Relaxed surfaces of MnIn4TiFe6O18 (P21212)

Miller indices refer to the conventional cell with roughly a = 5.7 Å, b = 12.2 Å, c = 9.9 Å. A slab's termination, or an adsorbate's site, needn't be the most stable one. Unless it was free, the lattice is the bulk crystal's, which may come from another functional.

A (010) slab (12 Fe, 8 In, 2 Mn, 36 O and 2 Ti atoms, net moment 0.4 μB), relaxed in r2SCAN+U with the first 24 atoms held:
60
Lattice="5.7495 0 0 0 9.9239 0 0 0 25.0268" pbc="T T F"
Ti 0 0.738 10.552
In 2.875 2.422 10.552
In 0 4.078 10.552
In 2.875 5.799 10.552
In 0 7.465 10.552
Mn 2.875 9.108 10.552
O 4.002 0.837 11.545
O 0.894 2.334 11.597
O 3.835 4.098 11.574
O 0.952 5.776 11.603
O 3.863 7.456 11.557
O 0.792 9.275 11.604
O 2.82 9.097 13.423
Fe 3.83 0.803 13.548
Fe 3.828 7.47 13.546
O 2.884 2.446 13.566
Fe 0.953 2.454 13.632
O 0.022 4.14 13.596
Fe 3.833 4.13 13.586
Fe 0.959 5.794 13.592
O 2.897 5.784 13.582
O 0.009 7.478 13.612
Fe 0.955 9.121 13.63
O 5.695 0.827 13.755
O 0.064 0.924 7.048
O 5.638 4.103 7.124
O 2.915 5.851 7.113
O 0.043 7.383 7.11
O 2.803 9.129 7.139
O 2.928 2.38 7.162
Fe 1.891 4.203 7.446
Fe 4.748 9.038 7.43
Fe 4.789 2.431 7.533
Fe 4.807 5.771 7.512
Fe 1.877 0.853 7.561
Fe 1.923 7.459 7.56
O 4.856 2.355 9.44
O 4.797 5.78 9.413
O 4.967 9.284 9.448
O 1.79 0.822 9.47
O 1.911 4.092 9.484
O 1.902 7.474 9.452
O 3.87 0.749 15.537
O 3.864 4.078 15.522
O 0.996 5.843 15.527
O 3.751 7.617 15.482
O 0.906 2.308 15.579
O 0.947 9.197 15.57
Mn 5.683 0.801 16.508
In 5.732 7.502 16.641
In 2.87 2.439 16.707
In 0 4.107 16.734
In 2.888 5.812 16.661
Ti 2.843 9.157 16.769
O 1.784 0.664 17.412
O 4.688 9.306 17.404
O 4.895 2.196 17.451
O 1.936 4.119 17.549
O 4.802 5.846 17.527
O 2.033 7.688 17.487

A (100) slab (24 Fe, 16 In, 4 Mn, 72 O and 4 Ti atoms), relaxed in r2SCAN+U:
120
Lattice="9.9239 0 0 0 12.1458 0 0 0 25.5787" pbc="T T F"
O 4.144 1.053 7.506
O 4.104 4.82 7.454
O 7.463 4.839 7.472
O 7.529 1.068 7.625
O 0.703 1.283 7.551
O 0.764 5.028 7.557
Fe 4.125 2.929 7.77
Fe 7.437 3.016 7.773
Fe 0.775 3.18 7.804
O 9.111 8.581 8.323
Mn 9.1 6.295 8.378
O 2.472 9.103 8.351
O 5.814 9.582 8.409
In 2.395 0.193 8.467
In 5.787 5.724 8.453
In 2.486 5.83 8.508
In 5.827 11.994 8.49
Ti 9.127 0.442 8.644
O 2.444 3.042 8.678
O 5.759 3 8.668
O 9.058 2.907 8.773
O 0.563 11.229 8.79
Fe 7.479 9.084 9.142
Fe 0.796 9.226 9.083
O 4.161 6.989 9.242
Fe 4.108 9.136 9.158
O 7.274 7.01 9.303
O 7.767 11.233 9.276
O 3.993 11.21 9.386
O 0.964 6.983 9.571
O 5.858 0.942 10.423
O 9.186 1.007 10.419
O 2.388 1.021 10.461
O 5.766 4.935 10.475
O 2.402 4.977 10.54
O 9.257 5.027 10.537
Fe 2.46 2.984 10.637
Fe 5.81 2.95 10.614
Fe 9.13 3.092 10.663
O 0.835 9.382 11.029
O 7.458 9.204 11.147
Ti 0.789 6.183 11.237
O 4.13 9.1 11.176
In 4.111 6.128 11.312
In 7.457 6.092 11.258
In 4.099 0.004 11.373
In 7.499 12.07 11.395
O 4.157 2.928 11.503
O 7.48 2.956 11.536
Mn 0.831 0.102 11.575
O 0.829 2.892 11.635
O 9.265 7.176 11.993
Fe 5.786 9.121 12.114
Fe 2.44 9.189 12.082
Fe 9.131 9.235 12.065
O 2.326 7.126 12.161
O 5.798 7.128 12.227
O 5.791 11.121 12.337
O 2.464 11.156 12.384
O 9.113 11.188 12.451
O 0.814 5.115 13.132
O 4.136 5.048 13.248
O 7.462 5.084 13.2
O 4.128 1.055 13.357
O 7.601 1.053 13.423
Fe 4.141 3.049 13.47
Fe 7.487 3.117 13.503
Fe 0.796 3.162 13.519
O 0.662 1.103 13.592
O 9.097 8.965 13.949
Mn 9.096 6.173 14.011
O 2.446 9.03 14.048
O 5.77 9.001 14.082
In 2.428 5.997 14.19
In 5.828 6.078 14.211
In 2.469 0.019 14.326
In 5.815 0.056 14.272
Ti 9.137 0.11 14.349
O 5.797 3.027 14.408
O 2.469 3.132 14.438
O 9.092 3.31 14.555
Fe 7.467 9.057 14.947
Fe 0.796 9.165 14.921
Fe 4.116 9.024 14.971
O 0.67 11.1 15.048
O 7.526 11.05 15.044
O 7.54 7.094 15.124
O 4.161 11.008 15.109
O 4.069 7.016 15.161
O 0.741 7.08 15.164
O 8.962 0.912 16.013
O 5.933 5.138 16.198
O 2.654 0.938 16.281
O 5.767 0.915 16.342
O 2.16 5.161 16.309
Fe 2.449 3.012 16.444
Fe 5.819 3.063 16.427
Fe 9.131 3.154 16.502
O 9.365 5.158 16.793
O 0.867 8.978 16.811
Ti 0.8 6.516 16.94
O 4.167 9.074 16.917
O 7.482 9.117 16.907
In 4.099 5.921 17.095
In 7.532 6.265 17.117
In 4.14 11.797 17.131
In 7.441 11.901 17.077
Mn 0.828 0.224 17.208
O 7.455 3.033 17.234
O 4.113 3.509 17.176
O 0.815 2.509 17.262
Fe 5.801 9.002 17.814
Fe 2.489 9.091 17.811
Fe 9.151 9.254 17.781
O 2.397 7.143 17.96
O 9.222 7.357 18.034
O 9.163 11.101 18.028
O 5.782 7.127 18.077
O 2.461 10.914 18.111
O 5.822 10.893 18.13

A (102) slab (36 Fe, 24 In, 6 Mn, 108 O and 6 Ti atoms), relaxed in r2SCAN+U:
180
Lattice="12.1458 0 0 0 15.1892 0 0 0 26.5611" pbc="T T F"
O 11.136 14.371 7.191
O 7.297 0.096 7.288
Fe 9.204 14.864 7.497
O 7.469 3.277 8.008
O 2.475 13.848 8.034
O 11.387 3.344 8.138
O 8.609 13.174 8.05
Mn 6.406 13.543 8.059
Fe 9.405 3.171 8.264
Ti 0.168 13.561 8.289
In 6.409 1.554 8.515
O 7.313 6.635 8.491
O 1.041 11.83 8.461
O 4.91 12.127 8.492
O 2.468 1.674 8.631
O 11.131 6.614 8.597
Fe 2.997 12.132 8.584
O 9.567 1.155 8.654
Fe 9.227 6.555 8.78
In 0.173 1.697 8.937
Fe 3.116 0 9.124
In 6.437 4.777 9.113
O 2.529 4.894 9.102
O 10.947 9.83 9.195
O 7.19 9.867 9.159
In 0.148 4.877 9.331
O 5.076 15.117 9.269
O 5.079 3.068 9.424
O 9.215 4.822 9.384
Fe 9.072 9.843 9.414
O 11.047 12.979 9.536
O 0.643 14.948 9.493
Fe 3.08 3.165 9.647
O 2.966 8.128 9.738
In 6.27 8.054 9.772
In 11.923 8.101 9.913
Fe 9.06 13.056 9.88
O 9.124 8.015 10.041
O 7.032 13.272 10.115
O 5.103 6.251 10.195
Fe 3.01 6.37 10.242
O 1.005 3.087 10.298
In 12.094 11.305 10.344
In 5.941 11.373 10.272
O 2.974 11.459 10.395
O 7.2 0.962 10.451
Fe 9.22 1.104 10.547
O 0.925 6.423 10.587
O 9.074 11.324 10.585
O 11.21 1.249 10.869
Fe 2.993 9.53 10.903
O 5.05 9.532 10.94
Ti 6.036 14.67 10.999
O 2.91 14.773 11.007
O 7.118 4.434 11.104
O 0.951 9.564 11.051
O 9.33 14.461 11.126
Fe 9.129 4.38 11.224
O 11.124 4.365 11.298
Mn 12.045 14.712 11.271
Mn 5.996 2.681 11.589
O 3.297 2.815 11.586
Fe 2.937 12.946 11.596
O 0.849 13.011 11.607
O 4.962 13.032 11.611
O 9.041 2.549 11.756
O 7.085 7.714 11.756
Fe 9.074 7.698 11.909
O 11.055 7.785 11.9
Ti 0.086 2.746 11.954
O 5.094 0.795 12.15
Fe 3.064 1.016 12.223
In 6.014 5.888 12.235
O 3.108 6 12.222
O 7.032 11.049 12.291
O 1.09 1.18 12.436
O 11.067 11.033 12.376
O 9.175 5.881 12.469
In 12.104 5.944 12.46
Fe 9.06 11.03 12.48
O 3.023 9.206 12.832
O 7.104 14.355 12.787
O 1.053 4.092 12.949
Fe 3.056 4.208 12.875
In 6.027 9.227 12.948
O 5.057 4.126 13.028
Fe 9.092 14.302 13.035
O 11.168 14.394 12.975
O 8.973 9.239 13.106
In 12.126 9.221 13.061
O 11.129 2.404 13.535
Fe 3.02 7.418 13.527
O 2.9 12.481 13.456
In 6.053 12.499 13.5
O 7.125 2.438 13.613
O 5.095 7.326 13.587
In 12.099 12.493 13.614
Fe 9.129 2.322 13.687
O 9.096 12.514 13.73
O 1.031 7.364 13.775
O 3.1 0.65 14.094
In 6.031 0.586 14.102
O 7.163 5.35 14.126
Fe 2.987 10.69 14.082
O 4.995 10.687 14.186
O 9.18 0.531 14.341
In 12.086 0.642 14.328
Fe 9.136 5.514 14.34
O 0.959 10.671 14.271
O 11.167 5.734 14.413
Ti 6.158 3.784 14.608
O 4.982 13.935 14.662
Fe 3.001 14.021 14.653
O 2.968 3.982 14.806
O 1.011 14.005 14.806
O 9.369 3.715 14.977
Mn 12.067 3.849 14.974
O 6.922 8.709 14.956
O 11.034 8.687 14.951
Fe 9.009 8.774 14.966
Fe 3.054 2.15 15.338
O 5.05 2.166 15.263
Mn 5.972 7.008 15.291
O 3.257 7.259 15.437
O 1.044 2.098 15.458
O 7.024 12.156 15.511
O 8.983 6.946 15.555
Ti 12.109 7.049 15.562
O 11.122 12.188 15.622
O 5.137 5.281 15.694
Fe 9.066 12.189 15.659
O 6.996 0.109 15.976
Fe 3.147 5.427 16.015
O 3.001 10.396 15.977
O 1.127 5.568 16.112
O 9.047 10.261 16.168
In 6.021 10.415 16.218
Fe 9.082 0.161 16.321
O 7.076 3.441 16.265
In 12.014 10.346 16.289
O 11.176 0.28 16.368
O 0.959 8.448 16.447
O 3.051 13.705 16.521
In 5.85 13.619 16.649
Fe 2.987 8.664 16.682
O 9.039 13.593 16.824
In 0.196 13.666 16.79
Fe 9.152 3.364 16.915
O 4.973 8.741 17.027
O 11.151 3.462 17.139
O 6.715 6.772 17.07
Fe 2.999 11.877 17.148
O 3.142 1.709 17.178
In 6.215 1.654 17.23
O 11.149 6.603 17.293
In 0.363 1.754 17.45
Fe 9.189 6.53 17.438
O 1.117 11.853 17.403
O 4.874 11.89 17.368
O 8.605 1.636 17.461
In 6.246 4.833 17.625
Fe 3.153 15.165 17.782
O 8.54 4.856 17.931
O 3.493 5.376 17.908
In 0.335 4.977 18.047
Fe 9.07 9.587 17.978
O 5.057 15.106 17.966
O 10.983 9.592 18.07
O 7.114 9.89 18.101
O 1.24 15.085 18.072
Fe 3.331 3.36 18.299
Ti 6.241 8.159 18.274
O 5.312 3.187 18.424
O 8.548 7.871 18.528
Mn 0.333 8.176 18.501
O 2.536 8.546 18.512
O 1.395 3.254 18.555
Fe 3.131 6.857 19.065
O 1.223 6.436 19.273
O 5.062 7.35 19.372

A (001) slab (24 Fe, 16 In, 4 Mn, 72 O and 4 Ti atoms), relaxed in r2SCAN+U:
120
Lattice="5.7495 0 0 0 12.1458 0 0 0 33.25" pbc="T T F"
O 1.375 6.86 7.403
O 5.509 9.156 7.437
O 1.797 10.978 7.45
O 4.138 1.222 7.451
O 3.982 5.103 7.481
Fe 1.547 9.108 7.539
Fe 4.134 3.103 7.595
O 0.218 3.593 7.568
Mn 0.004 12.033 7.57
Ti 0.055 5.689 7.9
In 2.898 0.057 8.913
O 0.998 1.07 9.034
O 2.748 8.805 9.007
O 2.995 3.101 9.111
In 2.875 6.19 9.061
O 4.893 6.974 9.075
Fe 4.68 9.109 9.055
O 4.703 11.08 9.15
Fe 1.085 2.998 9.153
O 1.027 5.056 9.382
In 5.744 0.027 10.746
O 1.898 11.089 10.68
O 3.812 1.044 10.759
O 0.061 2.976 10.818
Fe 3.882 3.053 10.828
O 3.864 5.072 10.808
O 5.664 9.03 10.773
Fe 1.86 9.113 10.766
O 1.93 7.11 10.853
In 5.738 6.167 10.963
O 2.823 9.174 12.418
In 2.871 12.103 12.43
O 0.976 0.993 12.463
Fe 0.969 3.012 12.482
O 2.905 3.043 12.458
O 0.934 5.004 12.543
In 2.868 6.026 12.512
Fe 4.764 9.137 12.456
O 4.803 11.131 12.454
O 4.752 7.153 12.578
O 1.884 7.082 14.142
Fe 1.919 9.064 14.124
O 5.741 9.161 14.141
In 0.003 12.141 14.149
O 3.759 1.022 14.225
O 0.009 2.969 14.162
Fe 3.828 3.056 14.155
O 3.862 5.045 14.17
In 5.745 6.066 14.227
O 1.99 11.106 14.232
O 1.124 0.981 15.748
O 4.628 11.15 15.74
Fe 0.953 2.984 15.81
O 2.819 3.183 15.78
Mn 2.873 6.072 15.809
O 2.933 8.942 15.753
Fe 4.799 9.145 15.787
Ti 2.881 12.138 15.802
O 0.795 5.007 15.989
O 4.957 7.123 15.989
O 3.674 1.051 17.21
O 2.086 11.081 17.209
O 5.698 2.87 17.446
Fe 3.832 3.073 17.412
Ti 0.001 6.064 17.396
Fe 1.928 9.057 17.388
O 0.062 9.256 17.419
Mn 0.009 12.144 17.39
O 4.003 5.077 17.458
O 1.757 7.054 17.45
O 0.891 5.034 18.966
In 2.878 6.069 19.049
O 4.872 7.095 18.973
O 2.873 9.043 19.036
Fe 4.803 9.129 19.043
O 4.77 11.118 19.028
In 2.886 12.139 18.972
O 0.997 1.01 19.056
Fe 0.963 2.991 19.074
O 2.89 3.089 19.058
O 3.879 1.081 20.62
Fe 3.867 3.065 20.743
O 3.828 5.058 20.745
O 1.906 7.067 20.735
Fe 1.912 9.086 20.716
O 5.726 9.117 20.74
O 1.948 11.078 20.656
In 0.014 12.099 20.686
O 0.059 3.101 20.78
In 0.01 6.031 20.769
In 2.894 0.095 22.236
O 0.952 1.038 22.346
Fe 1.022 3.041 22.433
O 2.967 2.958 22.425
O 4.819 7.118 22.44
O 2.82 9.05 22.38
Fe 4.749 9.127 22.371
O 4.767 11.146 22.391
O 0.984 5.017 22.518
In 2.887 6.101 22.453
O 1.855 11.13 23.816
O 3.928 5.008 24.049
Fe 1.797 9.072 24.045
In 0.007 0.118 24.138
O 3.738 0.902 24.124
Fe 3.952 3.038 24.143
O 5.636 9.175 24.088
O 0.134 2.733 24.192
O 1.884 7.144 24.164
In 5.734 6.131 24.286
Ti 2.827 11.763 25.298
Mn 2.878 5.962 25.628
Fe 4.497 9.177 25.604
O 2.664 9.667 25.63
Fe 1.335 3.036 25.66
O 1.086 4.906 25.748
O 4.494 7.296 25.747
O 4.649 11.178 25.717
O 1.507 0.788 25.795
O 3.122 3.084 25.762
